Relaxed structures: amorphous In51Si26Sn23 oxide

A learned potential made each cell by melting and quenching, and DFT then relaxed it at 0 K.

A cell of the glass, with its volume free (In18O61Si9Sn8), relaxed in r2SCAN+rVV10:
96
Lattice="10.7395 0 0 0 10.7395 0 0 0 10.7395" pbc="T T T"
O 8.95 7.391 0.151
O 1.569 0.525 0.527
O 5.528 8.636 0.486
O 7.312 1.733 0.661
O 2.064 6.35 0.787
O 8.211 4.422 0.904
Si 0.527 10.068 0.944
O 4.642 0.353 0.984
Si 9.58 3.565 1.25
O 9.764 10.662 1.152
O 10.546 4.881 1.522
O 5.628 3.666 1.818
In 8.748 6.207 1.906
O 4.223 6.286 2
Sn 5.984 1.543 2.14
In 2.844 0.219 2.22
Si 2.618 5.759 2.228
O 2.537 4.148 2.328
O 6.781 6.925 2.361
In 8.623 9.464 2.399
O 1.06 9.553 2.366
O 9.457 2.6 2.516
O 6.715 10.221 2.71
O 4.203 1.596 3.037
O 9.582 7.754 2.99
Sn 5.742 5.289 3.127
In 5.377 8.447 3.054
O 1.472 1.637 3.267
O 3.536 9.378 3.414
O 1.998 6.416 3.551
O 7.588 4.632 3.732
In 0.776 7.976 3.702
Sn 10.338 1.566 3.938
O 6.951 1.98 3.931
Sn 2.976 2.928 3.887
O 9.197 10.686 3.973
O 4.533 4.164 4.352
O 5.115 6.744 4.587
Si 7.612 3.321 4.696
In 7.252 0.103 4.946
O 5.676 9.431 5.043
O 9.119 2.77 5.175
O 1.128 9.148 5.293
O 3.335 1.457 5.426
In 3.354 10.041 5.446
O 2.006 3.75 5.546
O 7.769 7.61 5.62
O 0.287 1.102 5.815
O 9.908 6.064 5.932
O 6.837 3.628 6.053
In 3.939 5.121 6.059
Sn 5.84 7.799 6.211
O 2.297 6.312 6.567
O 8.704 10.604 6.601
O 6.116 0.725 6.677
Si 8.848 7.033 6.66
O 3.844 8.384 6.726
Sn 1.973 1.994 6.798
Sn 0.083 9.864 6.826
In 0.636 5.05 6.888
In 9.511 1.936 7.18
O 5.606 5.972 7.158
O 2.126 10.674 7.152
O 3.968 3.556 7.54
O 9.664 8.231 7.479
In 5.999 2.576 7.589
O 0.432 3.128 7.625
Si 2.721 7.536 7.607
O 8.097 6.324 7.971
O 6.544 8.545 7.958
O 1.426 8.412 8.057
Sn 7.182 10.459 8.077
Si 6.65 5.674 8.382
O 10.618 0.338 8.514
O 7.947 1.688 8.529
O 6.936 4.135 8.715
O 2.612 1.82 8.782
O 3.425 6.752 8.8
O 0.313 5.688 8.926
Si 3.602 3.073 9.113
In 1.927 10.507 9.249
O 5.586 10.662 9.304
In 10.463 7.587 9.39
O 5.05 2.57 9.618
O 8.234 9.859 9.688
O 6.098 6.268 9.824
In 7.211 8.062 10.027
O 2.947 4.154 10.066
O 3.402 9.332 10.178
In 9.032 1.027 10.257
In 1.054 4.64 10.537
O 0.619 9.052 10.46
Si 4.839 10.015 10.532
O 10.17 2.825 10.659
In 6.54 3.615 10.694
In 3.969 7.083 10.674

A cell of the glass, with its volume free (In18O63Si10Sn8), relaxed in r2SCAN+rVV10:
99
Lattice="10.8556 0 0 0 10.8556 0 0 0 10.8556" pbc="T T T"
O 7.614 9.926 0.182
O 5.534 4.697 0.252
O 7.025 7.499 0.291
O 9.748 8.208 0.324
O 0.854 5.901 0.403
In 0.495 1.471 0.639
Sn 8.063 1.185 0.697
Si 9.442 4.049 0.724
O 8.127 3.159 0.848
Si 8.202 8.516 0.849
O 1.254 10.485 0.849
O 3.878 2.568 0.867
O 2.18 8.154 1.095
O 4.259 6.755 1.352
In 4.635 0.586 1.476
O 4.582 9.276 1.749
In 0.293 9.048 1.871
O 6.575 1.129 2.002
Si 3.524 8.076 2.011
O 10.094 4.205 2.231
Sn 5.592 5.517 2.22
O 9.445 0.836 2.292
O 8.297 8.873 2.429
O 1.176 2.179 2.5
In 0.646 5.675 2.475
O 7.363 6.068 2.684
In 3.092 2.916 2.822
O 2.557 4.968 2.792
O 5.166 3.752 2.921
O 10.621 7.435 2.984
O 4.354 1.312 3.45
O 3.01 7.786 3.517
In 10.254 2.445 3.58
Sn 6.219 2.274 3.722
O 1.066 9.938 3.742
O 8.158 3.138 3.82
In 8.584 10.53 3.9
In 7.852 7.42 4.126
O 4.847 6.055 4.225
O 6.193 8.764 4.458
O 6.933 0.661 4.689
Sn 2.926 5.46 4.721
O 0.939 5.918 4.851
Sn 4.477 7.954 4.931
In 0.23 8.054 4.924
O 3.095 3.465 5.038
O 9.137 8.858 4.955
O 3.644 9.915 4.952
Si 2.036 10.319 4.996
O 9.772 1.047 5.175
Si 7.88 3.975 5.226
O 8.497 5.49 5.219
O 0.53 3.295 5.343
O 2 1.04 5.405
O 6.383 3.441 5.552
Si 1.929 2.6 5.841
In 5.461 10.635 5.773
O 1.472 9.221 6.102
O 3.232 6.855 6.183
O 8.967 3.315 6.306
In 10.4 5.081 6.317
Si 9.422 1.735 6.617
O 10.249 7.181 6.676
O 7.543 7.818 6.769
O 4.988 8.688 6.855
O 5.1 1.152 7.211
O 8.112 1.018 7.296
O 2.261 2.816 7.415
Si 9.043 7.932 7.458
In 2.645 8.306 7.633
O 10.563 1.858 7.733
Si 6.254 8.097 7.739
In 6.513 2.514 8.049
O 9.443 9.412 7.966
O 0.191 4.957 8.348
O 2.545 10.29 8.274
O 7.5 4.205 8.416
In 3.555 1.223 8.64
O 5.847 6.869 8.651
O 6.64 9.41 8.651
O 8.85 6.977 8.786
Sn 0.793 3.12 8.852
Sn 8.315 10.684 8.978
O 1.254 7.637 9.182
O 4.785 2.824 9.278
O 3.746 8.108 9.635
O 7.07 1.217 9.751
In 7.133 5.647 9.758
O 1.826 1.777 9.857
Sn 10.475 6.601 9.87
O 3.02 4.518 10.099
In 2.349 9.675 10.223
O 9.635 0.624 10.36
O 4.278 10.75 10.417
In 2.74 6.469 10.489
In 5.534 8.933 10.472
Si 4.32 3.663 10.575
O 10.583 3.275 10.662
O 9.046 5.443 10.851

A cell of the glass, with its volume free (In18O63Si9Sn9), relaxed in r2SCAN+rVV10:
99
Lattice="10.885 0 0 0 10.885 0 0 0 10.885" pbc="T T T"
Sn 8.476 6.939 0.436
Sn 1.935 3.191 0.45
Sn 0.948 8.594 0.6
O 0.671 1.515 0.688
O 8.14 9.053 0.682
O 2.425 9.994 0.71
In 5.379 3.306 0.752
In 8.466 2.051 1.035
In 4.399 9.476 1.186
O 1.122 4.836 1.313
O 4.645 5.25 1.253
O 7.354 3.722 1.356
O 7.298 6.5 1.926
O 9.681 5.723 2.037
O 0.102 9.748 2.068
Si 7.747 9.846 2.1
O 8.346 0.42 2.182
In 1.602 0.377 2.273
O 2.508 2.456 2.315
O 0.908 7.269 2.297
O 6.132 9.783 2.323
Si 0.365 5.692 2.478
O 5.188 2.657 2.712
O 9.479 3.023 2.717
O 3.89 8.164 2.777
O 3.775 0.276 2.919
Sn 8.185 4.669 2.931
In 5.421 6.531 2.877
Si 3.84 1.916 3.12
O 8.513 8.92 3.176
Sn 10.521 8.804 3.741
O 3.842 5.477 3.859
In 2.499 6.958 3.945
O 6.569 5.033 3.989
O 0.801 5.421 4.031
O 0.798 0.885 4.088
In 4.98 9.662 4.28
O 9.659 7.161 4.435
In 10.188 2.304 4.495
O 5.854 7.763 4.542
O 1.489 8.693 4.562
O 3.706 2.292 4.713
In 4.952 4.059 4.83
O 9.009 4.405 4.952
In 7.761 8.244 5.049
O 9.72 9.775 5.343
O 6.769 10.181 5.34
In 2.181 1.258 5.708
O 3.512 10.345 5.652
In 10.33 5.964 5.913
O 0.716 2.776 6.003
O 8.791 1.853 6.08
O 2.945 7.175 6.209
O 6.197 3.277 6.367
Sn 2.239 9.052 6.511
Sn 8.171 3.674 6.663
O 3.947 4.769 6.71
O 0.948 10.655 6.733
In 7.705 0.266 6.798
O 8.587 7.306 6.76
Si 10.507 9.676 6.766
O 0.367 8.235 7.067
Si 3.086 5.983 7.319
O 9.988 4.527 7.405
O 6.269 8.198 7.553
O 2.771 2.384 7.659
O 1.573 5.427 7.752
O 9.357 10.167 7.777
Sn 0.87 3.333 7.882
Si 7.504 7.242 7.95
In 4.746 3.328 7.974
O 7.116 5.641 8.017
O 3.041 9.623 8.322
O 5.079 1.364 8.466
O 7.798 3.212 8.597
O 3.906 6.654 8.566
O 7.122 10.785 8.828
In 4.807 8.677 8.853
O 0.891 1.293 8.982
In 3.013 0.727 9.113
Si 7.287 4.583 9.287
O 8.074 7.768 9.392
Si 5.97 0.699 9.653
O 5.685 4.326 9.69
In 8.783 9.806 9.738
O 0.42 3.716 9.812
In 0.784 5.756 9.955
O 2.789 4.615 10.085
Si 0.024 0.784 10.246
O 0.037 10.005 10.235
O 4.916 10.435 10.196
O 9.316 1.075 10.258
O 8.327 5.225 10.31
Sn 3.909 6.172 10.582
O 2.143 7.258 10.567
O 3.497 2.096 10.687
O 10.392 7.292 10.722
O 5.004 7.832 10.774
O 6.488 1.614 10.853

A cell of the glass, with its volume free (In18O61Si9Sn8), relaxed in r2SCAN+rVV10:
96
Lattice="10.894 0 0 0 10.894 0 0 0 10.894" pbc="T T T"
O 9.539 2.146 0.081
O 10.691 10.739 0.386
O 4.353 1.308 0.499
In 5.768 5.214 0.55
Si 10.674 9.149 0.724
O 6.462 9.614 0.798
Si 3.248 0.224 0.905
In 0.451 1.769 1.05
O 7.269 3.777 1.096
O 9.103 8.759 1.14
Si 0.82 5.4 1.289
Si 7.815 9.613 1.65
O 3.805 9.81 1.638
O 4.094 3.997 1.7
O 8.366 0.253 1.836
O 0.377 3.891 1.785
O 10.572 6.374 1.889
O 2.193 0.995 1.971
O 0.7 8.888 2.037
O 2.106 5.713 2.285
O 6.322 5.644 2.614
O 4.822 7.7 2.712
O 10.243 1.949 2.843
Si 3.141 4.577 2.855
Si 8.98 0.989 3.141
Sn 7.382 3.924 3.059
Sn 5.107 9.623 3.104
O 7.186 9.261 3.177
O 5.003 0.761 3.44
Sn 0.362 7.467 3.394
Si 5.277 6.456 3.582
O 7.782 1.955 3.718
O 2.289 3.409 3.668
Sn 0.043 3.682 3.842
In 2.932 1.347 3.933
O 9.054 4.569 3.891
O 3.953 5.502 3.934
O 9.562 10.847 4.221
O 5.929 3.575 4.383
O 9.602 7.722 4.485
O 0.47 5.525 4.726
O 1.77 7.844 4.739
Sn 6.066 1.637 5.002
O 5.967 6.681 5.008
In 8.353 9.344 5.01
O 4.404 9.425 5.015
O 1.728 0.091 5.19
O 0.039 2.682 5.511
In 9.284 5.988 5.612
O 6.871 0 5.723
O 4.1 1.746 5.669
In 2.306 5.971 5.848
In 10.746 0.75 6.036
Sn 2.561 9.294 5.963
In 5.802 4.813 6.215
In 5.481 8.138 6.579
O 3.792 4.763 6.692
O 7.832 5.087 6.679
O 7.564 8.358 6.662
O 6.391 2.691 6.811
O 3.448 7.679 6.794
O 9.454 10.236 6.752
Sn 3.547 1.481 7.511
O 1.118 9.025 7.531
O 9.726 6.766 7.585
O 2.029 2.661 7.744
In 7.344 10.319 7.71
O 3.142 10.466 7.683
O 5.677 6.385 7.814
O 1.684 6.038 7.853
In 10.031 8.714 8.085
O 0.034 1.069 8.38
Si 6.475 2.508 8.427
O 5.6 9.442 8.351
In 3.67 6.042 8.522
In 7.614 6.149 8.545
O 10.55 3.642 8.745
O 7.482 1.275 8.782
O 4.876 2.165 8.818
Si 0.778 2.487 8.778
In 0.063 5.686 8.997
O 6.97 3.849 9.194
Sn 2.181 9.194 9.227
O 8.594 9.605 9.292
In 9.337 0.552 9.766
O 3.549 7.88 9.761
O 4.288 4.791 10.046
O 9.091 5.752 9.986
O 0.35 8.498 10.158
In 5.524 8.565 10.203
O 1.56 2.46 10.256
In 8.716 3.83 10.411
O 6.535 6.795 10.405
O 2.44 10.677 10.457
In 3.587 3.017 10.67
O 1.247 5.457 10.67

A cell of the glass, with its volume free (In18O61Si9Sn8), relaxed in r2SCAN+rVV10:
96
Lattice="10.7993 0 0 0 10.7993 0 0 0 10.7993" pbc="T T T"
Sn 8.926 7.289 0.108
O 8.684 3.225 0.267
O 8.619 0.255 0.937
In 7.177 4.575 0.865
O 0.01 7.358 0.905
O 1.293 0.964 1.074
Si 0.587 8.886 1.05
In 10.114 1.846 1.156
O 5.839 6.178 1.168
O 5.609 9.743 1.348
O 8.969 5.67 1.439
Si 3.017 7.409 1.382
O 4.57 1.769 1.476
In 0.4 5.248 1.452
Sn 2.569 2.304 1.794
O 2.361 5.965 1.754
O 2.063 8.705 1.78
O 8.169 8.268 1.878
O 0.738 3.302 1.965
In 6.011 7.982 2.387
O 10.688 9.567 2.389
O 6.931 3.431 2.568
O 4.015 7.512 2.666
Sn 8.722 10.165 2.663
Sn 4.924 0.198 2.78
O 6.979 0.655 3.006
O 2.977 0.534 3.159
O 3.364 3.561 3.217
O 9.783 1.111 3.252
In 8.733 6.544 3.417
Si 6.892 2.213 3.552
O 10.734 6.021 3.587
In 3.616 5.732 3.681
In 1.563 9.847 3.719
O 6.75 6.819 3.824
O 5.245 9.495 4.138
O 5.361 1.958 4.233
O 8.568 9.147 4.381
Si 4.169 3.063 4.581
Si 9.543 1.693 4.761
O 7.973 2.293 4.76
O 4.995 4.448 4.857
O 8.177 5.212 4.988
Si 0.679 6.384 5.005
O 0.924 8.02 4.962
O 2.152 5.694 5.153
O 10.457 2.852 5.314
O 4.588 6.873 5.41
Sn 6.374 5.864 5.566
O 1.497 10.572 5.593
O 9.503 0.395 5.734
O 3.194 2.574 5.699
Si 8.644 9.839 5.862
Sn 5.327 9.001 6.084
In 9.074 4.021 6.326
O 10.578 5.858 6.279
O 7.147 10.188 6.444
O 6.793 7.589 6.621
In 2.65 1.034 6.85
O 4.642 0.054 6.91
O 9.475 8.898 6.901
In 0.835 8.997 6.905
In 3.248 6.338 7.041
O 6.781 4.711 7.223
In 6.314 1.194 7.382
O 8.074 2.287 7.418
O 3.926 8.33 7.351
O 1.526 7.261 7.849
O 4.972 2.838 7.982
O 2.205 4.717 8.093
O 1.951 10.263 8.128
In 8.108 7.803 8.186
O 9.755 4.155 8.254
Sn 0.338 5.679 8.315
Si 5.69 4.269 8.357
O 4.717 5.594 8.485
O 1.82 2.255 8.581
O 9.842 6.912 9.093
In 3.786 9.442 9.082
Sn 8.813 2.603 9.207
Si 2.034 3.674 9.373
O 5.805 8.853 9.373
O 6.691 1.13 9.508
In 1.35 0.554 9.818
O 10.222 1.418 9.814
O 7.444 6.404 9.794
O 6.18 3.89 9.892
O 8.513 8.969 9.877
O 3.577 0.424 10.013
In 5.414 6.875 10.041
O 0.831 4.586 10.123
In 4.841 2.065 10.171
O 0.606 9.511 10.422
O 3.079 3.322 10.614
In 7.024 10.194 10.577
O 3.516 7.668 10.664

A cell of the glass, with its volume free (In18O61Si9Sn8), relaxed in r2SCAN+rVV10:
96
Lattice="10.6633 0 0 0 10.6633 0 0 0 10.6633" pbc="T T T"
O 9.912 7.79 0.068
Sn 8.836 0.707 0.179
In 5.559 2.424 0.237
In 2.559 7.123 0.152
O 0.821 5.904 0.442
In 1.589 0.826 0.671
O 5.396 4.457 0.759
O 8.952 5.092 0.796
O 2.039 2.951 0.874
O 10.366 1.637 1.079
O 6.748 7.14 1.064
O 0.985 9.467 1.131
O 7.687 2.055 1.196
Si 4.028 9.16 1.268
O 8.454 9.668 1.339
O 3.393 0.017 1.478
In 9.415 3.419 1.844
O 3.069 7.968 1.981
O 5.394 9.039 2.177
Si 2.003 3.559 2.39
O 5.23 2.235 2.468
Si 6.162 7.611 2.547
O 0.587 4.359 2.62
O 3.179 4.617 2.581
Sn 5.196 4.383 2.727
O 5.139 6.435 3.118
O 10.51 7.452 3.061
O 7.149 4.188 3.24
In 3.768 0.923 3.293
In 7.332 1.881 3.329
O 2.01 2.184 3.318
In 1.585 8.635 3.261
In 8.923 9.025 3.313
O 7.314 7.817 3.621
O 9.329 2.556 3.699
Sn 0.404 5.748 4.107
O 3.081 9.8 4.118
O 7.902 0.056 4.178
O 0.226 10.262 4.403
O 2.052 6.832 4.473
O 4.619 3.983 4.666
In 0.41 2.012 4.813
In 3.986 6.247 5.026
O 9.156 5.79 5.068
O 4.485 1.226 5.177
O 0.703 4.144 5.291
In 7.391 4.644 5.317
O 6.696 2.558 5.354
O 9.704 8.301 5.397
Si 5.07 2.677 5.542
O 5.917 6.044 5.877
Si 0.069 9.505 5.858
In 3.364 9.991 6.132
In 7.983 0.41 6.191
Si 9.342 6.954 6.246
O 1.891 1.066 6.475
O 9.825 2.063 6.493
O 1.454 8.933 6.462
O 3.033 5.448 6.733
O 4.086 7.972 6.667
O 6.504 9.598 6.812
O 0.063 6.441 6.94
O 4.548 3.027 7.046
O 9.808 10.205 6.982
O 8.062 7.144 7.112
In 10.4 4.189 7.167
O 8.217 3.966 7.298
Sn 6.112 7.545 7.272
In 2.027 7.169 7.519
O 4.193 0.219 7.803
O 7.047 1.448 7.753
Sn 3.031 1.851 8.03
In 0.134 1.063 8.107
O 1.358 3.162 8.131
Sn 4.227 4.757 8.179
Si 7.849 2.757 8.361
O 5.739 5.888 8.6
Sn 5.971 10.409 8.65
O 6.199 8.396 9.123
O 9.139 2.102 9.188
O 10.333 4.972 9.178
O 2.819 5.813 9.247
O 1.867 0.859 9.316
O 1.383 8.228 9.347
O 3.773 3.206 9.427
O 6.84 3.398 9.457
O 7.839 10.202 9.545
O 8.374 6.573 9.616
O 10.325 10.292 9.778
In 1.541 4.208 9.931
O 5.368 0.546 10.33
In 6.927 5.332 10.352
Si 9.882 6.027 10.403
Sn 7.8 8.367 10.448
O 3.976 8.641 10.427
Si 0.35 8.955 10.369
